Relaxed structures: P-6m2 WC(10-10) on P-4m2 AlInAs2(001) [zincblende (100)]

4 cells of WC(10-10) on 2 of AlInAs2(001), with [1-210] along [110]; the film is strained by +3.3% and +0.8% in the plane and −1.3% along its normal. The learned potential PET-MAD placed the film on the substrate, for up to three pairs of terminations. DFT then relaxed up to 6 Å on each side of the interface, with the rest of the substrate held and the rest of the film rigid, and the same atoms of each slab alone.

The interface (8 Al, 16 As, 20 C, 8 In and 20 W atoms), relaxed in r2SCAN+rVV10:
72
Lattice="4.1398 4.1398 0 -4.1398 4.1398 0 0 0 48" pbc="T T F"
In -0.003 0.006 6.803
As 0 2.473 7.002
As 0.002 5.818 7.002
Al -2.069 6.206 8.43
Al 2.068 6.207 8.432
As -2.086 4.137 9.805
As 2.087 4.136 9.804
In 0 0 11.401
In 0 4.14 11.401
As 0 2.07 13.002
As 0 6.21 13.002
Al -2.07 2.07 14.35
Al 2.07 2.07 14.35
As -2.07 4.14 15.698
As 2.07 4.14 15.698
In 0 0 17.299
In 0 4.14 17.299
As 0 2.07 18.9
As 0 6.21 18.9
Al -2.07 2.07 20.249
Al 2.07 2.07 20.249
As -2.07 4.14 21.597
As 2.07 4.14 21.597
In 0 0 23.198
In 0 4.14 23.198
As -0.013 2.088 24.793
As 0.007 6.191 24.794
Al 2.066 2.072 26.137
Al 2.067 6.211 26.175
As 2.377 4.117 27.508
As -2.398 4.165 27.504
In -0.012 4.151 28.63
C -1.019 3.099 30.616
C 0.949 5.191 30.612
C 1.002 1.021 30.717
C 3.067 3.13 30.716
W 0.996 3.098 31.31
W -1.069 5.194 31.309
W 3.071 5.17 31.267
W 0.999 7.259 31.267
C 2.035 2.075 32.994
C -0.035 4.146 32.984
C 4.104 4.146 32.986
C 2.035 6.215 32.959
W -0.04 2.074 33.793
W -2.108 4.14 33.796
W 2.038 4.151 33.796
W -0.031 6.218 33.793
C 1.001 1.041 35.465
C -1.069 3.111 35.465
C 3.071 3.111 35.465
C 1.001 5.18 35.465
W 0.998 3.111 36.289
W -1.072 5.18 36.289
W 3.067 5.18 36.289
W 0.997 7.25 36.289
C 2.032 2.076 37.945
C -0.038 4.146 37.945
C 4.102 4.146 37.945
C 2.032 6.216 37.945
W -0.037 2.077 38.789
W -2.107 4.147 38.789
W 2.033 4.147 38.789
W -0.037 6.217 38.789
C 0.997 1.04 40.493
C -1.073 3.11 40.493
C 3.067 3.11 40.493
C 0.997 5.18 40.493
W 0.998 3.11 41.176
W -1.072 5.18 41.176
W 3.068 5.18 41.176
W 0.998 7.25 41.176

The strained slab of P-6m2 WC(10-10) alone (20 C and 20 W atoms), relaxed in r2SCAN+rVV10:
40
Lattice="4.1398 4.1398 0 -4.1398 4.1398 0 0 0 24" pbc="T T F"
C 0.997 1.042 6.769
C -1.073 3.111 6.769
C 3.067 3.111 6.769
C 0.997 5.181 6.769
W 0.996 3.111 7.341
W -1.074 5.181 7.341
W 3.067 5.181 7.341
W 0.997 7.251 7.341
C 2.031 2.076 9.047
C -0.038 4.146 9.047
C 4.101 4.146 9.047
C 2.031 6.216 9.047
W -0.038 2.076 9.857
W -2.108 4.146 9.857
W 2.031 4.146 9.857
W -0.038 6.216 9.857
C 0.998 1.041 11.526
C -1.072 3.111 11.526
C 3.068 3.111 11.526
C 0.998 5.181 11.526
W 0.994 3.111 12.35
W -1.076 5.181 12.35
W 3.064 5.181 12.35
W 0.994 7.251 12.35
C 2.029 2.076 14.006
C -0.041 4.146 14.006
C 4.099 4.146 14.006
C 2.029 6.216 14.006
W -0.04 2.078 14.85
W -2.11 4.147 14.85
W 2.03 4.147 14.85
W -0.04 6.217 14.85
C 0.994 1.041 16.554
C -1.076 3.111 16.554
C 3.064 3.111 16.554
C 0.994 5.181 16.554
W 0.995 3.111 17.237
W -1.075 5.18 17.237
W 3.065 5.18 17.237
W 0.995 7.25 17.237
